Relaxed surfaces of GdLuO3 (Pnma)

Miller indices refer to the conventional cell with roughly a = 5.9 Å, b = 8.2 Å, c = 5.6 Å. A slab's termination, or an adsorbate's site, needn't be the most stable one. Unless it was free, the lattice is the bulk crystal's, which may come from another functional.

A (100) slab (8 Gd, 8 Lu and 24 O atoms), relaxed in r2SCAN:
40
Lattice="5.6308 0 0 0 8.2646 0 0 0 26.4964" pbc="T T F"
O 2.068 4.284 8.066
O 2.068 8.113 8.066
O 4.922 6.198 8.405
Gd 2.69 2.066 8.7
Lu 0.096 4.253 8.9
Lu 0.096 8.144 8.9
Gd 2.829 6.198 8.974
O 0.562 2.066 9.102
O 3.962 0.658 10.017
O 3.962 3.475 10.017
O 0.939 4.72 10.724
O 0.939 7.677 10.724
O 3.569 6.198 11.298
Gd 5.4 2.066 11.409
Lu 2.781 4.17 11.741
Lu 2.781 8.227 11.741
O 1.988 2.066 12.045
Gd 0.06 6.198 12.204
O 4.473 0.624 12.949
O 4.473 3.508 12.949
O 1.658 4.756 13.548
O 1.658 7.641 13.548
Gd 2.875 2.066 14.292
O 4.803 6.198 14.451
Lu 5.597 0.037 14.756
Lu 5.597 4.095 14.756
Gd 2.585 6.198 15.087
O 0.754 2.066 15.198
O 3.754 0.587 15.772
O 3.754 3.545 15.772
O 1.147 4.79 16.479
O 1.147 7.607 16.479
O 3.377 6.198 17.394
Gd 0.013 2.066 17.522
Lu 2.912 0.12 17.597
Lu 2.912 4.012 17.597
Gd 5.505 6.198 17.797
O 2.106 2.066 18.091
O 4.884 0.152 18.43
O 4.884 3.981 18.43

A (121) slab (16 Gd, 16 Lu and 48 O atoms), relaxed in r2SCAN with the first 30 atoms held:
80
Lattice="8.1589 0 0 -0.3868 11.607 0 0 0 26.5632" pbc="T T F"
Gd 6.246 0.339 11.611
Gd 2.013 0.226 11.725
O 6.128 8.043 11.749
Lu 0.193 3.024 11.831
Lu 4.273 3.024 11.831
Lu 0 8.827 11.831
Lu 4.079 8.827 11.831
Gd 6.533 5.821 11.937
O 2.031 9.611 11.912
Gd 2.3 5.708 12.051
O 2.242 3.116 12.613
O 4.53 5.093 12.675
O 0.589 6.968 12.839
O 7.957 1.145 12.86
O 4.918 10.507 13.07
O 7.514 4.286 13.493
O 4.862 2.041 13.703
O 3.684 7.825 13.724
O 2.418 0.07 13.95
O -0.257 9.7 13.888
Gd 1.973 9.085 14.512
Gd 5.899 8.972 14.627
Lu 0.387 0.162 14.732
Lu 4.466 0.162 14.732
O 2.242 5.182 14.651
Lu 0.193 5.966 14.732
Lu 4.273 5.966 14.732
Gd 2.647 2.96 14.838
O 6.304 6.75 14.814
Gd 6.573 2.847 14.953
O 7.022 10.086 7.872
O 4.007 2.259 8.107
O 4.104 7.987 8.136
O 7.98 3.737 8.205
O 2.089 5.488 8.193
Gd 2.095 3.257 8.754
Lu 0.142 0.006 8.92
Gd 6.03 3.157 8.919
O 1.91 11.011 8.898
Lu 4.261 0.329 8.98
Lu 0.119 5.78 8.952
Lu 3.944 6.065 9.029
Gd 6.086 8.697 9.055
Gd 2.312 8.853 9.136
O 6.357 0.95 9.266
O 6.096 5.793 9.431
O 0.249 7.913 9.663
O 4.468 10.001 10.018
O 1.075 1.782 10.182
O 3.534 4.224 10.174
O 3.169 7.213 10.644
O 7.644 10.711 10.811
O 0.491 4.982 10.855
O 4.012 1.006 10.981
O 6.301 3.062 11.114
O 6.518 0.124 15.449
O 0.647 2.18 15.583
O 3.782 9.811 15.708
O 4.788 4.082 15.752
O 1.104 7.58 15.92
O 3.585 1.403 16.381
O 0.739 10.568 16.389
O 7.963 4.792 16.545
O 4.024 6.88 16.9
O 6.335 9 17.133
O 6.461 2.236 17.297
Gd 1.961 5.94 17.427
Gd 6.346 6.096 17.508
Lu 0.329 8.727 17.534
Gd 6.789 0.029 17.645
Lu 0.399 2.857 17.583
Lu 4.518 3.18 17.643
Lu 4.153 9.013 17.611
O 2.363 3.782 17.665
Gd 2.178 11.536 17.809
O 0.169 6.805 18.427
O 2.184 9.305 18.37
O 4.451 11.056 18.358
O 0.653 0.927 18.456
O 5.409 4.707 18.69

A (001) slab (16 Gd, 16 Lu and 48 O atoms), relaxed in r2SCAN:
80
Lattice="10.1571 0 0 3.2925 9.6086 0 0 0 25.9417" pbc="T T F"
O 2.976 6.484 7.788
O 2.827 3.162 7.853
O 6.167 5.548 7.853
O 10.055 0.69 8.084
O 9.455 7.518 8.084
O 7.155 0.635 8.411
Gd 11.865 8.258 8.441
Gd 1.977 1.223 8.606
Lu 1.708 4.844 8.585
Gd 8.277 5.724 8.606
Lu 4.939 7.152 8.585
O 9.821 4.032 8.734
O 6.369 8.823 8.734
Lu 8.618 2.122 8.755
Lu 8.567 9.341 8.755
Gd 4.836 3.881 8.853
O 4.54 1.761 9.773
O 6.938 3.474 9.773
O 11.371 6.562 9.95
O 3.474 8.176 9.95
O 2.839 4.293 10.342
O 5.093 5.903 10.342
O 1.444 1.608 10.707
O 8.085 6.353 10.707
O 8.739 1.579 10.767
O 9.041 9.051 10.767
Gd 6.512 1.534 11.312
Gd 3.086 6.33 11.354
Lu 10.101 0.017 11.492
Lu 3.34 2.475 11.517
Lu 6.651 4.84 11.517
Lu 10.077 7.256 11.492
Gd 10.222 3.261 11.767
Gd 6.969 8.194 11.767
O 5.244 3.31 12.277
O 11.903 8.206 12.334
O 10.455 5.391 12.605
O 4.878 8.663 12.605
O 3.787 0.695 12.735
O 8.19 3.841 12.735
O 9.973 1.444 13.243
O 2.04 3.05 13.174
O 6.528 6.256 13.174
O 8.769 7.84 13.243
O 6.959 0.909 13.573
O 3.463 5.802 13.565
Gd 1.822 0.885 14.119
Gd 8.647 5.761 14.119
Lu 5.089 0.075 14.38
Lu 8.355 2.408 14.38
Lu 11.773 4.848 14.361
Lu 4.965 7.241 14.361
Gd 4.805 3.924 14.517
Gd 11.529 8.729 14.546
O 10.748 6.64 15.091
O 3.602 8.791 15.091
O 9.799 3.941 15.168
O 6.462 8.814 15.168
O 4.558 1.891 15.543
O 6.808 3.499 15.543
O 2.93 4.14 15.895
O 5.208 5.767 15.895
O 8.646 1.072 16.135
O 9.55 8.974 16.135
Gd 6.551 1.481 17.057
O 1.384 1.626 17.119
O 8.088 6.416 17.119
Lu 10.286 6.934 17.102
Lu 3.474 9.323 17.102
Lu 3.421 2.444 17.291
Gd 9.99 3.315 17.267
Lu 6.653 4.754 17.291
Gd 6.992 8.43 17.267
Gd 3.424 5.857 17.399
O 12.176 7.824 17.437
O 11.179 5.107 17.774
O 4.912 7.886 17.774
O 4.534 0.766 18.037
O 7.881 3.157 18.037
O 4.687 4.089 18.075

A (021) slab (16 Gd, 16 Lu and 48 O atoms), relaxed in r2SCAN:
80
Lattice="5.9044 0 0 0 13.9689 0 0 0 29.4329" pbc="T T F"
O 5.642 3.061 7.995
O 1.361 13.481 8.384
O 4.417 13.213 8.552
Gd 5.762 1.073 8.784
O 1.659 10.328 8.828
Lu 0.098 11.85 8.841
Gd 0.444 8.472 9.128
Lu 0.073 4.634 9.209
O 2.465 7.612 9.414
O 4.935 10.085 9.669
O 5.416 6.638 10.037
Gd 2.811 13.292 10.007
O 1.795 4.372 10.306
Lu 2.976 9.621 10.337
O 1.372 1.314 10.574
O 4.303 0.976 10.722
O 4.711 4.038 10.735
Gd 3.22 6.153 10.8
Lu 3.018 2.689 10.885
O 0.438 12.459 10.907
O 1.017 8.998 11.423
O 3.33 11.457 11.567
O 3.919 8.354 11.993
Gd 5.552 10.739 12.003
Lu 0.055 0.383 12.058
Lu 5.84 7.303 12.252
Gd 0.311 3.978 12.5
O 1.784 6.135 12.556
O 2.555 3.125 12.893
O 4.792 5.594 13.082
O 1.735 13.868 13.397
O 5.465 2.156 13.483
Lu 2.898 12.038 13.61
O 4.693 13.336 13.576
Gd 2.574 8.581 13.804
O 1.103 10.793 13.783
Lu 2.93 5.004 14.071
Gd 3.311 1.358 14.169
O 0.317 7.959 14.274
O 3.97 10.299 14.39
O 1.017 4.544 15.041
O 3.269 6.884 15.158
Gd 0.359 13.484 15.265
Lu 5.882 9.839 15.362
O 4.056 4.052 15.649
Gd 5.526 6.261 15.629
Lu 5.85 2.805 15.823
O 1.74 1.506 15.856
O 2.513 12.687 15.949
O 4.687 0.975 16.034
O 1.84 9.249 16.351
O 5.508 11.719 16.539
O 4.736 8.71 16.877
Gd 3.264 10.865 16.934
Lu 2.888 7.54 17.181
Lu 3.007 0.491 17.375
Gd 2.6 4.105 17.431
O 0.967 6.489 17.439
O 0.378 3.386 17.865
O 3.97 5.846 18.009
O 3.391 2.385 18.525
Lu 0.066 12.155 18.548
Gd 0.267 8.691 18.633
O 1.759 10.805 18.698
O 1.35 13.867 18.709
O 4.324 13.529 18.858
Lu 0.024 5.222 19.096
O 4.747 10.472 19.126
Gd 5.764 1.552 19.427
O 2.463 8.205 19.395
O 1.983 4.758 19.764
O 5.417 7.231 20.018
Lu 3.025 10.208 20.225
Gd 3.396 6.371 20.306
Lu 3.05 2.994 20.592
O 4.611 4.515 20.604
Gd 2.81 13.77 20.649
O 1.465 1.631 20.88
O 4.313 1.362 21.048
O 2.69 11.782 21.437
